Relaxed structures from a DFT study of 1,3-dimethylimidazol-2-ylidene adsorbed on bare Cu2O(111)

They can include metastable forms and reference structures, such as a clean host or a free molecule. Learned potentials proposed many of the starting structures, and made any amorphous part.

A slab (C5Cu64H8N2O32), relaxed in r2SCAN+rVV10 with the first 48 atoms held:
111
Lattice="11.9648 0 0 -5.9824 10.3618 0 0 0 30" pbc="T T F"
O 3.5 1.739 5
O 9.482 1.739 5
O 0.509 6.92 5
O 6.491 6.92 5
Cu -1.04 2.603 5.627
Cu 4.942 2.603 5.627
Cu -4.031 7.784 5.627
Cu 1.951 7.784 5.627
Cu 3.378 0.077 5.687
Cu 9.361 0.077 5.687
Cu 2.124 2.662 5.716
Cu 8.107 2.662 5.716
Cu 0.387 5.258 5.687
Cu 6.369 5.258 5.687
Cu -0.867 7.843 5.716
Cu 5.116 7.843 5.716
O 0.505 3.472 6.111
O 6.487 3.472 6.111
O -2.486 8.653 6.111
O 3.496 8.653 6.111
Cu -2.011 4.684 6.224
Cu 3.971 4.684 6.224
Cu -5.002 9.865 6.224
Cu 0.98 9.865 6.224
O -0.15 0.395 7.472
O 5.833 0.395 7.472
O -3.141 5.576 7.472
O 2.841 5.576 7.472
Cu 0.05 3.676 7.914
Cu 6.032 3.676 7.914
Cu -2.941 8.857 7.914
Cu 3.041 8.857 7.914
Cu 1.334 1.229 8.211
Cu 4.325 1.218 8.158
Cu 7.316 1.229 8.211
Cu 10.307 1.218 8.158
Cu -1.658 6.41 8.211
Cu 1.334 6.399 8.158
Cu 4.325 6.41 8.211
Cu 7.316 6.399 8.158
Cu 2.772 3.872 8.253
Cu 8.754 3.872 8.253
Cu -0.219 9.053 8.253
Cu 5.763 9.053 8.253
O 2.842 2.11 8.836
O 8.824 2.11 8.836
O -0.149 7.291 8.836
O 5.833 7.291 8.836
O -0.251 3.937 9.729
O -3.306 8.762 9.741
O 2.767 9.1 9.744
O 5.849 3.761 9.762
Cu 4.343 4.731 10.256
Cu 1.276 4.812 10.331
Cu -4.702 9.852 10.298
Cu 1.172 9.863 10.317
Cu 5.718 2.012 10.375
Cu -0.194 2.212 10.409
Cu 2.82 7.377 10.418
Cu -1.836 9.66 10.427
Cu 4.285 9.974 10.359
Cu 7.322 4.56 10.587
Cu -1.726 4.701 10.576
Cu -3.249 7.085 10.57
Cu 2.775 1.824 10.651
Cu 8.933 2.11 10.671
Cu 5.761 7.04 10.658
Cu -0.146 7.341 10.664
O 2.837 5.617 10.947
O 5.592 0.277 11.019
O -0.168 0.461 10.982
O 8.745 5.42 11.432
Cu 3.059 4.371 12.351
O 2.704 1.479 12.474
O 9.061 2.076 12.518
O 5.604 6.681 12.474
O -0.076 7.406 12.5
Cu 5.963 9.653 12.46
Cu 6.629 0.314 12.606
Cu 0.044 5.546 12.614
Cu 5.54 4.838 12.716
Cu 1.392 2.711 12.827
Cu -1.369 3.055 12.794
Cu -1.808 7.966 12.829
Cu 4.262 2.358 12.918
Cu 7.346 2.647 12.871
Cu 4.29 7.915 12.861
Cu 1.485 8.322 12.857
Cu -3.483 10.071 12.915
Cu 9.03 0.285 12.953
Cu 7.124 7.612 12.971
O 0.142 3.88 13.345
Cu -2.991 5.435 13.307
O 5.745 3.195 13.491
O -3.378 8.424 13.626
O 3.015 8.962 13.582
H -0.359 6.898 14.98
H 6.465 4.491 15.093
H -0.202 5.122 15.068
H 6.187 6.251 15.053
C -2.95 5.609 15.187
C -0.507 6.018 15.61
C 6.56 5.419 15.655
N 7.942 5.649 16.029
N -1.9 5.912 16.004
H 0.095 6.122 16.511
H 5.965 5.347 16.563
C 8.311 5.98 17.31
C -2.312 6.146 17.294
H 7.597 6.06 18.109
H -1.619 6.399 18.076

A slab (C5Cu64H8N2O32), relaxed in r2SCAN+rVV10 with the first 48 atoms held:
111
Lattice="11.9648 0 0 -5.9824 10.3618 0 0 0 30" pbc="T T F"
O 3.5 1.739 5
O 9.482 1.739 5
O 0.509 6.92 5
O 6.491 6.92 5
Cu -1.04 2.603 5.627
Cu 4.942 2.603 5.627
Cu -4.031 7.784 5.627
Cu 1.951 7.784 5.627
Cu 3.378 0.077 5.687
Cu 9.361 0.077 5.687
Cu 2.124 2.662 5.716
Cu 8.107 2.662 5.716
Cu 0.387 5.258 5.687
Cu 6.369 5.258 5.687
Cu -0.867 7.843 5.716
Cu 5.116 7.843 5.716
O 0.505 3.472 6.111
O 6.487 3.472 6.111
O -2.486 8.653 6.111
O 3.496 8.653 6.111
Cu -2.011 4.684 6.224
Cu 3.971 4.684 6.224
Cu -5.002 9.865 6.224
Cu 0.98 9.865 6.224
O -0.15 0.395 7.472
O 5.833 0.395 7.472
O -3.141 5.576 7.472
O 2.841 5.576 7.472
Cu 0.05 3.676 7.914
Cu 6.032 3.676 7.914
Cu -2.941 8.857 7.914
Cu 3.041 8.857 7.914
Cu 1.334 1.229 8.211
Cu 4.325 1.218 8.158
Cu 7.316 1.229 8.211
Cu 10.307 1.218 8.158
Cu -1.658 6.41 8.211
Cu 1.334 6.399 8.158
Cu 4.325 6.41 8.211
Cu 7.316 6.399 8.158
Cu 2.772 3.872 8.253
Cu 8.754 3.872 8.253
Cu -0.219 9.053 8.253
Cu 5.763 9.053 8.253
O 2.842 2.11 8.836
O 8.824 2.11 8.836
O -0.149 7.291 8.836
O 5.833 7.291 8.836
O 5.733 3.917 9.741
O -3.339 8.944 9.73
O 2.759 9.12 9.732
O -0.172 3.58 9.762
Cu -1.822 9.903 10.237
Cu 1.25 4.658 10.29
Cu 7.336 4.681 10.301
Cu 1.244 10 10.346
Cu 5.701 2.196 10.418
Cu -1.624 4.496 10.444
Cu 4.228 4.798 10.368
Cu -3.183 7.204 10.361
Cu 2.734 7.392 10.407
Cu -0.196 1.897 10.576
Cu -4.795 9.753 10.566
Cu 4.247 9.868 10.58
Cu 2.809 1.871 10.661
Cu 8.724 2.152 10.662
Cu -0.188 7.01 10.652
Cu 5.617 7.276 10.663
O 5.658 0.437 10.945
O -3.075 5.473 11.016
O 2.692 5.64 10.978
O 11.73 0.227 11.429
Cu -0.54 9.549 12.344
O 2.906 1.503 12.478
O 8.58 2.223 12.496
Cu 2.548 4.473 12.457
O -0.175 6.663 12.476
O 5.413 7.25 12.506
Cu 8.439 0.369 12.626
Cu 7.84 5.496 12.594
Cu -3.03 10.015 12.692
Cu 10.312 2.783 12.828
Cu 1.132 7.899 12.841
Cu 3.884 8.232 12.79
Cu 4.22 2.736 12.871
Cu 7.022 3.139 12.861
Cu 0.026 4.892 12.913
Cu -1.74 7.535 12.904
Cu 7.125 7.828 12.868
Cu 1.385 2.432 12.971
Cu 5.447 5.462 12.955
Cu 11.632 0.231 13.312
O 2.384 9.066 13.36
O -3.228 8.368 13.466
O -0.082 3.244 13.62
O 5.496 3.781 13.593
H 2.487 1.071 15.04
H 9.037 1.668 14.991
H -3.742 9.667 15.112
H 2.912 10.254 15.066
C 11.635 0.403 15.192
C 9.191 0.785 15.615
C 2.131 0.242 15.657
N 0.745 0.455 16.031
N 10.584 0.691 16.012
H 8.585 0.877 16.514
H 2.728 0.199 16.566
C 0.374 0.777 17.313
C 10.995 0.927 17.301
H 1.09 0.864 18.11
H 10.301 1.17 18.085

A slab (C5Cu64H8N2O32), relaxed in r2SCAN+rVV10 with the first 48 atoms held:
111
Lattice="11.9648 0 0 -5.9824 10.3618 0 0 0 30" pbc="T T F"
O 3.5 1.739 5
O 9.482 1.739 5
O 0.509 6.92 5
O 6.491 6.92 5
Cu -1.04 2.603 5.627
Cu 4.942 2.603 5.627
Cu -4.031 7.784 5.627
Cu 1.951 7.784 5.627
Cu 3.378 0.077 5.687
Cu 9.361 0.077 5.687
Cu 2.124 2.662 5.716
Cu 8.107 2.662 5.716
Cu 0.387 5.258 5.687
Cu 6.369 5.258 5.687
Cu -0.867 7.843 5.716
Cu 5.116 7.843 5.716
O 0.505 3.472 6.111
O 6.487 3.472 6.111
O -2.486 8.653 6.111
O 3.496 8.653 6.111
Cu -2.011 4.684 6.224
Cu 3.971 4.684 6.224
Cu -5.002 9.865 6.224
Cu 0.98 9.865 6.224
O -0.15 0.395 7.472
O 5.833 0.395 7.472
O -3.141 5.576 7.472
O 2.841 5.576 7.472
Cu 0.05 3.676 7.914
Cu 6.032 3.676 7.914
Cu -2.941 8.857 7.914
Cu 3.041 8.857 7.914
Cu 1.334 1.229 8.211
Cu 4.325 1.218 8.158
Cu 7.316 1.229 8.211
Cu 10.307 1.218 8.158
Cu -1.658 6.41 8.211
Cu 1.334 6.399 8.158
Cu 4.325 6.41 8.211
Cu 7.316 6.399 8.158
Cu 2.772 3.872 8.253
Cu 8.754 3.872 8.253
Cu -0.219 9.053 8.253
Cu 5.763 9.053 8.253
O 2.842 2.11 8.836
O 8.824 2.11 8.836
O -0.149 7.291 8.836
O 5.833 7.291 8.836
O 5.755 3.856 9.74
O 2.807 8.981 9.746
O -3.328 9.069 9.719
O -0.257 3.631 9.756
Cu -1.706 4.641 10.31
Cu 1.248 4.602 10.267
Cu 7.255 4.774 10.335
Cu -1.809 9.943 10.332
Cu 1.283 9.914 10.255
Cu 5.753 2.132 10.413
Cu 4.247 4.67 10.447
Cu 2.795 7.237 10.384
Cu -3.241 7.345 10.41
Cu -0.278 1.942 10.561
Cu -0.336 7.003 10.649
Cu 4.287 9.749 10.588
Cu -4.797 9.868 10.553
Cu 8.743 1.827 10.662
Cu 2.735 2.111 10.662
Cu 5.825 7.214 10.67
O 5.729 0.377 10.962
O 2.706 5.507 11.032
O -3.16 5.59 10.977
O 11.681 0.278 11.419
Cu -0.06 9.399 12.28
Cu 8.774 4.348 12.4
O 8.58 1.38 12.467
O 2.668 2.126 12.503
O -0.534 6.58 12.459
O 5.86 7.112 12.511
Cu 2.782 0.269 12.614
Cu 4.29 2.98 12.741
Cu 1.899 4.954 12.656
Cu 2.407 9.896 12.704
Cu 7.204 2.559 12.817
Cu 5.96 5.284 12.771
Cu 4.144 7.739 12.76
Cu -1.821 7.831 12.819
Cu -4.582 8.113 12.775
Cu 1.052 7.385 12.943
Cu 10.037 2.377 13.026
Cu 1.02 2.733 13.053
Cu -0.556 4.849 13.061
Cu -0.047 0.183 13.29
O -3.092 8.968 13.345
O 5.859 3.595 13.397
O 2.542 8.232 13.451
O -0.546 3.222 13.829
H 9.127 0.856 15.01
H 3.452 9.463 15.022
H 2.564 1.629 15.05
H -3.226 10.216 15.083
C -0.01 0.292 15.177
C 9.504 0.019 15.604
C 2.424 0.726 15.648
N 10.874 0.267 16.009
N 1.027 0.575 16.017
H 2.91 10.283 16.498
H 3.008 0.816 16.562
C 11.225 0.536 17.309
C 0.598 0.731 17.314
H 10.501 0.559 18.104
H 1.277 0.958 18.115

A slab (C5Cu64H8N2O32), relaxed in r2SCAN+rVV10 with the first 48 atoms held:
111
Lattice="11.9648 0 0 -5.9824 10.3618 0 0 0 30" pbc="T T F"
O 3.5 1.739 5
O 9.482 1.739 5
O 0.509 6.92 5
O 6.491 6.92 5
Cu -1.04 2.603 5.627
Cu 4.942 2.603 5.627
Cu -4.031 7.784 5.627
Cu 1.951 7.784 5.627
Cu 3.378 0.077 5.687
Cu 9.361 0.077 5.687
Cu 2.124 2.662 5.716
Cu 8.107 2.662 5.716
Cu 0.387 5.258 5.687
Cu 6.369 5.258 5.687
Cu -0.867 7.843 5.716
Cu 5.116 7.843 5.716
O 0.505 3.472 6.111
O 6.487 3.472 6.111
O -2.486 8.653 6.111
O 3.496 8.653 6.111
Cu -2.011 4.684 6.224
Cu 3.971 4.684 6.224
Cu -5.002 9.865 6.224
Cu 0.98 9.865 6.224
O -0.15 0.395 7.472
O 5.833 0.395 7.472
O -3.141 5.576 7.472
O 2.841 5.576 7.472
Cu 0.05 3.676 7.914
Cu 6.032 3.676 7.914
Cu -2.941 8.857 7.914
Cu 3.041 8.857 7.914
Cu 1.334 1.229 8.211
Cu 4.325 1.218 8.158
Cu 7.316 1.229 8.211
Cu 10.307 1.218 8.158
Cu -1.658 6.41 8.211
Cu 1.334 6.399 8.158
Cu 4.325 6.41 8.211
Cu 7.316 6.399 8.158
Cu 2.772 3.872 8.253
Cu 8.754 3.872 8.253
Cu -0.219 9.053 8.253
Cu 5.763 9.053 8.253
O 2.842 2.11 8.836
O 8.824 2.11 8.836
O -0.149 7.291 8.836
O 5.833 7.291 8.836
O -0.316 3.819 9.721
O 5.705 3.897 9.738
O -3.223 9.169 9.727
O 2.983 8.711 9.79
Cu 5.833 2.126 10.287
Cu 7.215 4.814 10.316
Cu 1.511 9.701 10.291
Cu -1.632 9.95 10.325
Cu -0.396 2.079 10.365
Cu 1.164 4.692 10.432
Cu -1.755 4.784 10.359
Cu -3.227 7.456 10.419
Cu -4.779 9.914 10.438
Cu 4.174 4.606 10.545
Cu 8.814 1.833 10.649
Cu 2.825 7.001 10.6
Cu 4.38 9.723 10.567
O 6.014 0.343 10.745
Cu 3.217 1.928 10.682
Cu -0.261 7.169 10.657
Cu 5.863 7.26 10.681
O -3.241 5.703 10.964
O -0.227 0.441 11.244
O 2.651 5.293 11.379
Cu 1.196 1.48 12.118
Cu 2.376 3.53 12.265
O 8.717 1.607 12.478
Cu 4.605 2.594 12.487
Cu 8.653 4.611 12.501
O -0.458 7.113 12.486
O 5.995 7.149 12.527
Cu 3.345 0.545 12.588
Cu -0.082 10.204 12.586
Cu 4.296 7.877 12.73
Cu -4.497 8.261 12.719
Cu -0.547 5.31 12.846
Cu 6.079 5.307 12.763
Cu -1.779 8.348 12.824
Cu 7.27 2.656 12.887
Cu 1.144 7.943 12.853
Cu 2.6 10.178 12.851
Cu 10.111 2.701 12.952
O 5.856 3.626 13.406
O 2.749 8.489 13.448
O -3.184 9.326 13.376
O -0.504 3.682 13.602
Cu 0.908 2.759 14.199
H 3.237 4.254 14.553
O 1.852 1.876 15.542
C 3.766 4.084 15.499
H 4.705 4.628 15.461
C 3.095 1.715 15.696
N 4.057 2.675 15.661
H -2.416 8.842 15.803
H -3.944 9.718 15.833
C 5.287 2.099 15.92
H 6.193 2.675 15.877
N 3.719 0.546 15.989
C 5.078 0.778 16.125
H 3.143 4.435 16.322
C -2.952 9.665 16.27
H -0.213 10.342 16.329
H -3.02 9.514 17.35

A slab (C5Cu64H8N2O32), relaxed in r2SCAN+rVV10 with the first 48 atoms held:
111
Lattice="11.9648 0 0 -5.9824 10.3618 0 0 0 30" pbc="T T F"
O 3.5 1.739 5
O 9.482 1.739 5
O 0.509 6.92 5
O 6.491 6.92 5
Cu -1.04 2.603 5.627
Cu 4.942 2.603 5.627
Cu -4.031 7.784 5.627
Cu 1.951 7.784 5.627
Cu 3.378 0.077 5.687
Cu 9.361 0.077 5.687
Cu 2.124 2.662 5.716
Cu 8.107 2.662 5.716
Cu 0.387 5.258 5.687
Cu 6.369 5.258 5.687
Cu -0.867 7.843 5.716
Cu 5.116 7.843 5.716
O 0.505 3.472 6.111
O 6.487 3.472 6.111
O -2.486 8.653 6.111
O 3.496 8.653 6.111
Cu -2.011 4.684 6.224
Cu 3.971 4.684 6.224
Cu -5.002 9.865 6.224
Cu 0.98 9.865 6.224
O -0.15 0.395 7.472
O 5.833 0.395 7.472
O -3.141 5.576 7.472
O 2.841 5.576 7.472
Cu 0.05 3.676 7.914
Cu 6.032 3.676 7.914
Cu -2.941 8.857 7.914
Cu 3.041 8.857 7.914
Cu 1.334 1.229 8.211
Cu 4.325 1.218 8.158
Cu 7.316 1.229 8.211
Cu 10.307 1.218 8.158
Cu -1.658 6.41 8.211
Cu 1.334 6.399 8.158
Cu 4.325 6.41 8.211
Cu 7.316 6.399 8.158
Cu 2.772 3.872 8.253
Cu 8.754 3.872 8.253
Cu -0.219 9.053 8.253
Cu 5.763 9.053 8.253
O 2.842 2.11 8.836
O 8.824 2.11 8.836
O -0.149 7.291 8.836
O 5.833 7.291 8.836
O -0.252 3.683 9.735
O 5.702 3.852 9.72
O -3.225 8.982 9.736
O 2.704 8.961 9.721
Cu -1.714 4.665 10.303
Cu 1.2 4.725 10.26
Cu 1.247 9.949 10.288
Cu -0.208 1.954 10.434
Cu 5.72 2.122 10.38
Cu 7.234 4.689 10.361
Cu 4.234 4.797 10.362
Cu 2.734 7.248 10.423
Cu -3.192 7.257 10.44
Cu -4.71 9.845 10.443
Cu -1.763 9.941 10.364
Cu 4.218 9.727 10.457
Cu 2.67 1.818 10.721
Cu 8.755 1.849 10.676
Cu -0.267 6.97 10.668
Cu 5.864 7.088 10.667
O 8.76 5.51 11.037
O 11.681 0.225 11.142
O 5.731 0.405 11.05
O 2.679 5.54 11.099
Cu 2.593 3.947 12.097
Cu 8.941 4.172 12.366
Cu 0.046 9.459 12.392
Cu 2.776 0.206 12.49
O 8.653 1.467 12.514
O -0.366 6.52 12.492
O 5.929 6.898 12.508
Cu 4.121 2.266 12.587
Cu 4.263 7.745 12.646
Cu 1.327 2.105 12.7
Cu 5.8 5.027 12.674
Cu -4.509 7.954 12.7
Cu 7.134 2.493 12.785
Cu -0.33 4.677 12.82
Cu -1.703 7.778 12.799
Cu 2.573 9.999 12.821
Cu 1.182 7.454 12.891
Cu 10.261 2.265 12.956
Cu 5.856 10.23 12.958
O 5.567 3.291 13.192
O -3.048 8.887 13.275
O 2.692 8.289 13.401
O -0.135 2.987 13.464
O 5.783 10.004 14.817
H 3.151 0.797 15.071
H 5.608 6.376 15.078
H 4.589 7.824 15.224
H 1.514 1.417 15.383
C -5.332 9.359 15.495
C 5.361 7.23 15.712
C 2.322 0.806 15.784
N 6.527 8.067 15.912
N -4.158 9.827 15.994
C -4.304 7.723 16.626
H 2.656 1.224 16.734
H 4.993 6.881 16.677
C -3.508 8.813 16.669
H 7.796 6.735 17.027
H -2.535 8.958 17.102

A slab (C5Cu64H8N2O32), relaxed in r2SCAN+rVV10 with the first 48 atoms held:
111
Lattice="11.9648 0 0 -5.9824 10.3618 0 0 0 30" pbc="T T F"
O 3.5 1.739 5
O 9.482 1.739 5
O 0.509 6.92 5
O 6.491 6.92 5
Cu -1.04 2.603 5.627
Cu 4.942 2.603 5.627
Cu -4.031 7.784 5.627
Cu 1.951 7.784 5.627
Cu 3.378 0.077 5.687
Cu 9.361 0.077 5.687
Cu 2.124 2.662 5.716
Cu 8.107 2.662 5.716
Cu 0.387 5.258 5.687
Cu 6.369 5.258 5.687
Cu -0.867 7.843 5.716
Cu 5.116 7.843 5.716
O 0.505 3.472 6.111
O 6.487 3.472 6.111
O -2.486 8.653 6.111
O 3.496 8.653 6.111
Cu -2.011 4.684 6.224
Cu 3.971 4.684 6.224
Cu -5.002 9.865 6.224
Cu 0.98 9.865 6.224
O -0.15 0.395 7.472
O 5.833 0.395 7.472
O -3.141 5.576 7.472
O 2.841 5.576 7.472
Cu 0.05 3.676 7.914
Cu 6.032 3.676 7.914
Cu -2.941 8.857 7.914
Cu 3.041 8.857 7.914
Cu 1.334 1.229 8.211
Cu 4.325 1.218 8.158
Cu 7.316 1.229 8.211
Cu 10.307 1.218 8.158
Cu -1.658 6.41 8.211
Cu 1.334 6.399 8.158
Cu 4.325 6.41 8.211
Cu 7.316 6.399 8.158
Cu 2.772 3.872 8.253
Cu 8.754 3.872 8.253
Cu -0.219 9.053 8.253
Cu 5.763 9.053 8.253
O 2.842 2.11 8.836
O 8.824 2.11 8.836
O -0.149 7.291 8.836
O 5.833 7.291 8.836
O 5.689 3.781 9.743
O -3.333 8.975 9.732
O 2.926 9.226 9.736
O -0.128 3.787 9.766
Cu -1.692 4.643 10.286
Cu 4.244 4.813 10.289
Cu 1.292 9.902 10.299
Cu 5.689 2.036 10.369
Cu 7.206 4.612 10.409
Cu 1.327 4.779 10.373
Cu -3.301 7.229 10.361
Cu 2.904 7.508 10.437
Cu -1.81 9.794 10.411
Cu 4.422 10.019 10.54
Cu -0.072 2.122 10.614
Cu -4.721 9.889 10.579
Cu 2.868 1.931 10.657
Cu 8.974 2.264 10.667
Cu 5.819 7.175 10.66
Cu 0.016 7.443 10.659
O 5.701 0.288 10.99
O 8.735 5.473 10.96
O 2.779 5.757 11.001
O -0.115 0.45 11.441
Cu -2.127 5.877 12.442
Cu 6.79 0.75 12.465
O 2.935 1.817 12.496
O 9.165 2.566 12.495
O 5.792 7.055 12.493
O 0.244 7.65 12.486
Cu 3.292 4.816 12.564
Cu 4.397 8.291 12.623
Cu 1.563 3.066 12.703
Cu -1.241 3.49 12.843
Cu -4.536 7.881 12.789
Cu 1.707 8.704 12.844
Cu -3.118 10.357 12.812
Cu 9.146 0.78 12.945
Cu 4.468 2.739 12.939
Cu 7.444 3.059 12.913
Cu 5.736 5.254 12.874
Cu 0.247 5.857 12.912
Cu -1.473 8.148 12.903
Cu 0.156 0.169 13.292
O 0.321 4.152 13.47
O -3.074 8.677 13.494
O 3.232 9.428 13.468
O 5.884 3.612 13.62
H 5.864 7.508 14.931
H 2.563 1.946 14.978
H 0.964 2.727 15.103
H 4.363 8.459 15.098
C -5.569 10.359 15.156
C 1.694 2.103 15.619
C 5.281 8.148 15.595
N 1.103 0.831 15.988
N 6.052 9.32 15.972
H 2.011 2.611 16.528
H 5.039 7.596 16.501
C -5.438 9.499 17.248
C 1.198 0.32 17.259
H 1.709 0.841 18.048
H 6.353 8.778 18.027

A slab (C5Cu64H8N2O32), relaxed in r2SCAN+rVV10 with the first 48 atoms held:
111
Lattice="11.9648 0 0 -5.9824 10.3618 0 0 0 30" pbc="T T F"
O 3.5 1.739 5
O 9.482 1.739 5
O 0.509 6.92 5
O 6.491 6.92 5
Cu -1.04 2.603 5.627
Cu 4.942 2.603 5.627
Cu -4.031 7.784 5.627
Cu 1.951 7.784 5.627
Cu 3.378 0.077 5.687
Cu 9.361 0.077 5.687
Cu 2.124 2.662 5.716
Cu 8.107 2.662 5.716
Cu 0.387 5.258 5.687
Cu 6.369 5.258 5.687
Cu -0.867 7.843 5.716
Cu 5.116 7.843 5.716
O 0.505 3.472 6.111
O 6.487 3.472 6.111
O -2.486 8.653 6.111
O 3.496 8.653 6.111
Cu -2.011 4.684 6.224
Cu 3.971 4.684 6.224
Cu -5.002 9.865 6.224
Cu 0.98 9.865 6.224
O -0.15 0.395 7.472
O 5.833 0.395 7.472
O -3.141 5.576 7.472
O 2.841 5.576 7.472
Cu 0.05 3.676 7.914
Cu 6.032 3.676 7.914
Cu -2.941 8.857 7.914
Cu 3.041 8.857 7.914
Cu 1.334 1.229 8.211
Cu 4.325 1.218 8.158
Cu 7.316 1.229 8.211
Cu 10.307 1.218 8.158
Cu -1.658 6.41 8.211
Cu 1.334 6.399 8.158
Cu 4.325 6.41 8.211
Cu 7.316 6.399 8.158
Cu 2.772 3.872 8.253
Cu 8.754 3.872 8.253
Cu -0.219 9.053 8.253
Cu 5.763 9.053 8.253
O 2.842 2.11 8.836
O 8.824 2.11 8.836
O -0.149 7.291 8.836
O 5.833 7.291 8.836
O -0.253 3.937 9.729
O -3.307 8.759 9.741
O 2.766 9.1 9.744
O 5.844 3.757 9.761
Cu 4.341 4.729 10.255
Cu 1.274 4.812 10.33
Cu -4.702 9.85 10.298
Cu 1.172 9.861 10.317
Cu 5.716 2.008 10.374
Cu -0.194 2.211 10.409
Cu 2.819 7.377 10.417
Cu -1.836 9.656 10.428
Cu 4.285 9.973 10.359
Cu 7.318 4.557 10.582
Cu -1.729 4.698 10.579
Cu -3.251 7.082 10.57
Cu 2.77 1.822 10.65
Cu 8.934 2.106 10.671
Cu 5.759 7.04 10.658
Cu -0.148 7.337 10.665
O 2.836 5.617 10.946
O 5.591 0.274 11.021
O -0.168 0.46 10.982
O 8.739 5.415 11.431
Cu 3.055 4.367 12.348
O 2.697 1.474 12.473
O 9.063 2.07 12.518
O 5.6 6.677 12.472
O -0.079 7.401 12.502
Cu 5.959 9.646 12.456
Cu 6.63 0.309 12.607
Cu 0.055 5.545 12.62
Cu 5.542 4.831 12.705
Cu 1.388 2.709 12.829
Cu -1.369 3.051 12.793
Cu -1.811 7.961 12.828
Cu 4.256 2.352 12.912
Cu 7.348 2.642 12.87
Cu 4.286 7.91 12.861
Cu 1.482 8.317 12.861
Cu -3.487 10.065 12.914
Cu 9.03 0.279 12.954
Cu 7.119 7.606 12.974
O 0.139 3.878 13.348
Cu -3.08 5.419 13.312
O 5.741 3.186 13.48
O -3.38 8.419 13.626
O 3.013 8.957 13.585
H 6.075 6.245 15.05
H -0.473 6.86 14.993
H 6.337 4.481 15.101
H -0.324 5.084 15.067
C -3.068 5.586 15.192
C -0.625 5.976 15.616
C 6.439 5.412 15.657
N 7.822 5.631 16.032
N -2.018 5.877 16.012
H -0.02 6.069 16.517
H 5.842 5.352 16.566
C 8.192 5.952 17.315
C -2.429 6.107 17.302
H 7.476 6.034 18.113
H -1.736 6.352 18.087

A slab (C5Cu64H8N2O32), relaxed in r2SCAN+rVV10 with the first 48 atoms held:
111
Lattice="11.9648 0 0 -5.9824 10.3618 0 0 0 30" pbc="T T F"
O 3.5 1.739 5
O 9.482 1.739 5
O 0.509 6.92 5
O 6.491 6.92 5
Cu -1.04 2.603 5.627
Cu 4.942 2.603 5.627
Cu -4.031 7.784 5.627
Cu 1.951 7.784 5.627
Cu 3.378 0.077 5.687
Cu 9.361 0.077 5.687
Cu 2.124 2.662 5.716
Cu 8.107 2.662 5.716
Cu 0.387 5.258 5.687
Cu 6.369 5.258 5.687
Cu -0.867 7.843 5.716
Cu 5.116 7.843 5.716
O 0.505 3.472 6.111
O 6.487 3.472 6.111
O -2.486 8.653 6.111
O 3.496 8.653 6.111
Cu -2.011 4.684 6.224
Cu 3.971 4.684 6.224
Cu -5.002 9.865 6.224
Cu 0.98 9.865 6.224
O -0.15 0.395 7.472
O 5.833 0.395 7.472
O -3.141 5.576 7.472
O 2.841 5.576 7.472
Cu 0.05 3.676 7.914
Cu 6.032 3.676 7.914
Cu -2.941 8.857 7.914
Cu 3.041 8.857 7.914
Cu 1.334 1.229 8.211
Cu 4.325 1.218 8.158
Cu 7.316 1.229 8.211
Cu 10.307 1.218 8.158
Cu -1.658 6.41 8.211
Cu 1.334 6.399 8.158
Cu 4.325 6.41 8.211
Cu 7.316 6.399 8.158
Cu 2.772 3.872 8.253
Cu 8.754 3.872 8.253
Cu -0.219 9.053 8.253
Cu 5.763 9.053 8.253
O 2.842 2.11 8.836
O 8.824 2.11 8.836
O -0.149 7.291 8.836
O 5.833 7.291 8.836
O -0.257 3.96 9.724
O -3.289 8.754 9.742
O 2.773 9.079 9.749
O 5.838 3.763 9.764
Cu 4.326 4.716 10.267
Cu -4.682 9.855 10.287
Cu 1.188 9.86 10.321
Cu 4.289 9.971 10.344
Cu 5.723 2.018 10.387
Cu -0.192 2.222 10.379
Cu 1.274 4.81 10.351
Cu 2.824 7.355 10.427
Cu -1.82 9.659 10.426
Cu 7.312 4.559 10.581
Cu -1.746 4.706 10.57
Cu 5.737 7 10.643
Cu -3.246 7.074 10.575
Cu 2.801 1.827 10.655
Cu 8.891 2.083 10.666
Cu -0.122 7.319 10.672
O 5.609 0.279 11.018
O -0.159 0.467 10.95
O 2.834 5.6 10.982
O 8.727 5.41 11.449
Cu 3.123 4.395 12.413
Cu 5.941 9.63 12.411
O 2.727 1.494 12.48
O 9.019 2.046 12.506
O 5.596 6.622 12.452
O -0.027 7.401 12.515
Cu 6.613 0.278 12.627
Cu -1.374 3.042 12.602
Cu 0.08 5.573 12.746
Cu 1.409 2.737 12.797
Cu 7.139 7.585 12.825
Cu -1.757 7.958 12.81
Cu 9.03 0.252 12.928
Cu 7.315 2.625 12.941
Cu 5.595 4.812 12.866
Cu 4.31 7.875 12.869
Cu 1.526 8.308 12.903
Cu -3.466 10.066 12.857
Cu 4.272 2.363 12.992
O 0.106 3.858 13.298
Cu 8.611 5.099 13.307
O -3.368 8.391 13.514
O 5.739 3.175 13.64
O 3.068 8.946 13.606
H 9.6 2.117 14.985
H -1.149 3.424 15.014
H 5.91 6.25 14.984
C 8.424 4.817 15.167
H 7.287 7.364 15.221
C 10.031 2.924 15.582
C 6.696 6.567 15.674
N 9.004 3.874 15.967
N 7.554 5.448 16.011
H 10.46 2.502 16.489
H 6.235 6.934 16.588
C 8.495 3.908 17.243
C 7.58 4.903 17.271
H 8.833 3.234 18.009
H 6.959 5.272 18.067
